Relaxed structures: MgAlCH

In MgAlCH, every Al atom was replaced by Sc, Ga or In. Each began in the structure of MgAlCH, and the atoms and the lattice relaxed within its symmetry.

MgGaCH (P4/mmm), held on the lattice of MgAlCH, relaxed in PBEsol (VASP):
{"group": "P4/mmm", "cell": {"a": 3.022, "c": 4.325}, "sites": [["C", "1c", 0.5, 0.5, 0], ["Ga", "1a", 0, 0, 0], ["H", "1b", 0, 0, 0.5], ["Mg", "1d", 0.5, 0.5, 0.5]]}
